Relaxed structures from a DFT study of a free-standing (011) film of 8 cation layers cut from polar orthorhombic (Pca21) ZrO2; polar axis c, with 1 H2O taken up on each face per 38 Å² cell

They can include metastable forms, forms that only their symmetry keeps from distorting, and reference structures, such as a clean host or a free molecule. Many lattices were held, and may come from another functional. Learned potentials proposed many of the starting structures, and made any amorphous part.

A film (4 H, 34 O and 16 Zr atoms), relaxed in r2SCAN+rVV10:
54
Lattice="5.2732 0 0 0 7.1749 0 0 0 31.4" pbc="T T F"
H 4.152 7.006 6.987
O 4.677 6.46 7.578
H 3.701 5.088 8.598
O 1.452 1.733 9.144
O 4.18 1.722 9.142
Zr 0.198 0.073 9.269
O 3.666 4.519 9.391
O 1.027 5.263 9.485
Zr 0.228 3.346 9.651
Zr 2.897 1.639 10.777
O 4.093 6.916 10.788
O 1.467 0.061 11.079
Zr 2.507 5.393 11.06
O 1.739 3.373 11.219
O 4.481 2.952 11.316
O 3.824 5.149 12.69
O 1.218 5.389 12.818
Zr 5.126 7.066 12.785
O 3.379 1.115 12.851
Zr 0.175 3.575 13.039
O 0.776 1.585 13.329
O 4.17 3.354 14.567
O 1.565 3.589 14.646
Zr 2.832 5.243 14.612
Zr 2.543 1.715 14.666
O 4.562 6.552 14.691
O 1.902 6.945 15.102
O 3.805 1.557 16.317
O 1.185 1.789 16.438
O 3.411 4.732 16.529
Zr 0.128 7.158 16.512
Zr 5.147 3.411 16.556
O 0.773 5.181 16.854
O 4.066 6.938 18.091
Zr 2.764 1.639 18.22
Zr 2.447 5.356 18.247
O 1.414 0.016 18.279
O 4.528 2.851 18.396
O 1.814 3.371 18.632
O 3.847 5.081 19.768
O 3.336 1.088 20.144
O 1.23 5.383 20.103
Zr 5.051 7.013 20.053
Zr 0.134 3.511 20.273
O 0.751 1.542 20.593
Zr 2.815 5.151 21.576
O 3.944 3.344 21.671
Zr 2.478 1.8 21.939
O 1.458 3.59 21.934
O 4.425 6.399 21.859
O 1.799 6.827 22.409
H 0.831 6.695 22.525
O 2.987 1.702 23.825
H 2.878 0.954 24.413

A film (4 H, 34 O and 16 Zr atoms), relaxed in r2SCAN+rVV10:
54
Lattice="5.2732 0 0 0 7.1749 0 0 0 31.7" pbc="T T F"
H 0.385 6.214 6.975
O 0.008 6.816 7.615
H 3.068 4.381 8.933
Zr 0.204 0.089 9.511
O 4.157 1.735 9.452
O 1.444 1.784 9.469
O 3.668 4.567 9.661
O 1.032 5.232 9.791
Zr 0.2 3.336 9.988
Zr 2.881 1.636 11.095
O 4.058 6.904 11.06
O 1.418 0.07 11.343
Zr 2.488 5.418 11.373
O 1.732 3.382 11.555
O 4.475 2.918 11.657
O 3.842 5.146 12.977
O 1.235 5.417 13.129
Zr 5.11 7.071 13.062
O 3.346 1.072 13.154
Zr 0.189 3.587 13.351
O 0.763 1.578 13.646
O 4.164 3.346 14.86
Zr 2.848 5.248 14.912
Zr 2.538 1.711 14.976
O 1.565 3.595 14.953
O 4.582 6.538 14.985
O 1.922 6.939 15.436
O 3.811 1.553 16.616
O 1.19 1.79 16.742
O 3.412 4.724 16.83
Zr 0.135 7.151 16.815
Zr 5.145 3.407 16.853
O 0.77 5.174 17.174
O 4.07 6.934 18.393
Zr 2.773 1.634 18.523
O 1.419 0.015 18.582
Zr 2.452 5.352 18.554
O 4.538 2.844 18.696
O 1.829 3.365 18.948
O 3.855 5.077 20.071
O 3.341 1.081 20.448
O 1.239 5.382 20.407
Zr 5.057 7.01 20.357
Zr 0.142 3.508 20.575
O 0.755 1.539 20.901
Zr 2.823 5.147 21.881
O 3.949 3.338 21.971
Zr 2.482 1.798 22.243
O 1.462 3.588 22.239
O 4.433 6.395 22.163
O 1.808 6.822 22.718
H 0.84 6.69 22.833
O 2.981 1.705 24.132
H 2.867 0.962 24.725

A film (4 H, 34 O and 16 Zr atoms), relaxed in r2SCAN+rVV10:
54
Lattice="5.2732 0 0 0 7.1749 0 0 0 31.2" pbc="T T F"
H 4.118 7.016 6.976
O 4.64 6.463 7.563
H 3.67 5.092 8.573
O 1.422 1.732 9.125
O 4.149 1.721 9.125
Zr 0.17 0.07 9.254
O 3.636 4.522 9.365
O 0.998 5.262 9.464
Zr 0.197 3.347 9.626
Zr 2.869 1.634 10.759
O 4.07 6.916 10.774
Zr 2.483 5.393 11.041
O 1.444 0.061 11.061
O 1.701 3.369 11.199
O 4.437 2.968 11.289
O 3.787 5.161 12.68
O 3.357 1.108 12.84
O 1.181 5.384 12.78
Zr 5.105 7.063 12.789
Zr 0.141 3.587 12.994
O 0.748 1.604 13.305
O 4.105 3.353 14.521
Zr 2.508 1.726 14.645
O 1.505 3.61 14.642
Zr 2.809 5.261 14.625
O 4.567 6.512 14.693
O 1.856 6.961 15.048
O 3.817 1.483 16.266
O 1.203 1.803 16.433
Zr 5.156 3.451 16.415
O 3.411 4.786 16.529
Zr 0.171 7.132 16.534
O 0.813 5.162 16.871
Zr 2.815 1.655 18.155
O 4.547 2.938 18.21
O 4.112 6.916 18.194
O 1.537 7.151 18.197
Zr 2.478 5.277 18.357
O 1.808 3.332 18.73
O 3.949 4.912 19.877
O 3.752 1.568 20.026
Zr 4.994 6.871 20.094
Zr 5.268 3.161 20.248
O 1.3 5.505 20.264
O 1.003 1.227 20.556
O 1.426 3.373 21.724
O 3.719 6.827 21.665
Zr 2.745 4.94 21.773
Zr 2.616 1.657 21.852
O 3.988 3.285 21.944
O 2.104 0.99 23.581
O 2.199 5.434 23.626
H 2.16 0.073 23.913
H 1.681 4.89 24.224

A film (4 H, 34 O and 16 Zr atoms), relaxed in r2SCAN+rVV10:
54
Lattice="5.2732 0 0 0 7.1749 0 0 0 31.1" pbc="T T F"
H 5.036 0.054 6.983
O 0.28 6.586 7.476
H 4.687 5.253 8.185
O 4.575 4.629 8.943
O 2.219 1.673 9.039
O 4.991 1.649 9.184
O 1.919 5.182 9.228
Zr 1.06 7.152 9.283
Zr 1.01 3.347 9.487
Zr 3.622 1.594 10.654
Zr 3.478 5.167 10.692
O 5.061 6.809 10.874
O 2.529 7.02 10.857
O 2.458 3.342 10.974
O 5.025 3.413 11.065
O 4.103 1.511 12.727
O 4.069 5.191 12.75
O 1.387 5.144 12.842
O 1.37 1.545 12.86
Zr 0.337 6.921 12.993
Zr 0.372 3.344 13.053
Zr 2.884 1.535 14.39
Zr 2.877 5.154 14.406
O 1.86 3.345 14.594
O 1.832 6.931 14.575
O 4.407 3.34 14.657
O 4.414 6.939 14.665
O 3.497 1.545 16.431
O 3.505 5.144 16.438
O 0.807 1.553 16.521
O 0.779 5.139 16.503
Zr 5.034 3.33 16.69
Zr 5.027 6.949 16.707
Zr 2.267 5.14 18.042
Zr 2.302 1.563 18.104
O 1.268 6.939 18.236
O 1.252 3.34 18.254
O 3.842 3.292 18.346
O 3.809 6.973 18.369
O 2.886 5.071 20.031
O 0.18 5.142 20.123
O 0.108 1.464 20.24
O 2.85 1.673 20.223
Zr 4.433 3.317 20.404
Zr 4.288 6.889 20.444
Zr 1.628 5.137 21.609
Zr 1.576 1.331 21.814
O 0.719 3.302 21.867
O 2.919 6.835 21.914
O 0.417 6.81 22.059
O 3.335 3.854 22.152
H 3.224 3.231 22.91
O 2.354 1.899 23.622
H 2.87 1.256 24.117
